Relaxed point defects in Zn4Te3Se (P-43m)

Each is one defect in a periodic cell, named by the atoms that it adds and removes. Nearby atoms may have rearranged, and its site needn't be the most stable one. Unless it was free, the lattice is the bulk crystal's, which may come from another functional.

One interstitial C atom (CSe8Te24Zn32, net moment 2 μB), relaxed in r2SCAN with the lattice free:
65
Lattice="0.0003 11.9893 -0.0285 0.0003 -0.0284 11.9893 12.1619 11.9612 11.9612" pbc="T T T"
Te 0.108 8.857 2.872
Te 0.02 2.98 2.989
Te 3.039 11.964 2.985
Zn 1.454 10.475 4.489
Zn 4.625 13.39 4.54
Zn 1.491 4.538 4.55
Zn 4.645 7.431 4.567
Se 0.021 5.963 5.987
Te 3.039 8.971 5.979
Se 0.036 11.957 5.972
Te 3.039 14.945 5.966
Se 6.075 17.952 5.958
Zn 1.492 7.388 7.423
Zn 4.625 10.525 7.405
Zn 4.646 16.484 7.378
Zn 1.455 1.451 7.483
Te 3.146 5.992 8.93
Te 6.135 8.998 8.932
Te 6.09 14.925 8.939
Te 9.033 17.919 8.864
Te 0.021 8.946 8.984
Te 3.039 11.951 8.959
Te 0.108 3.068 9.1
Zn 10.394 19.598 10.293
Zn 4.693 7.438 10.492
Zn 1.492 10.507 10.542
Zn 7.542 10.581 10.504
Zn 4.646 13.363 10.499
Zn 7.52 16.493 10.508
Zn 1.739 4.637 10.669
Te 3.146 9 11.939
Te 9.033 14.849 11.934
C 0.975 5.948 11.981
Te 9.033 9.038 12.001
Se 0.021 11.943 11.967
Se 6.075 11.944 11.967
Te 3.146 14.887 11.996
Se 6.088 17.938 11.953
Se 11.312 17.937 11.952
Zn 1.739 7.26 13.292
Zn 7.519 7.394 13.426
Zn 4.646 10.524 13.435
Zn 7.542 13.306 13.43
Zn 1.492 13.38 13.391
Zn 4.694 16.449 13.442
Zn 10.768 22.445 13.398
Zn 10.394 16.278 13.612
Te 3.146 5.906 15.032
Te 6.091 8.963 14.995
Te 9.181 11.914 14.969
Te 6.136 14.889 15.001
Te 9.033 17.958 15.042
Zn 7.591 10.496 16.529
Zn 10.743 13.368 16.524
Zn 10.768 19.383 16.46
Zn 7.543 16.461 16.585
Te 9.181 20.926 17.917
Se 6.109 11.929 17.962
Te 9.181 14.923 17.978
Zn 7.542 7.398 19.339
Zn 7.591 13.362 19.395
Zn 10.768 16.465 19.435
Zn 10.743 22.48 19.372
Te 9.181 11.945 20.955
Zn 10.768 13.403 22.497
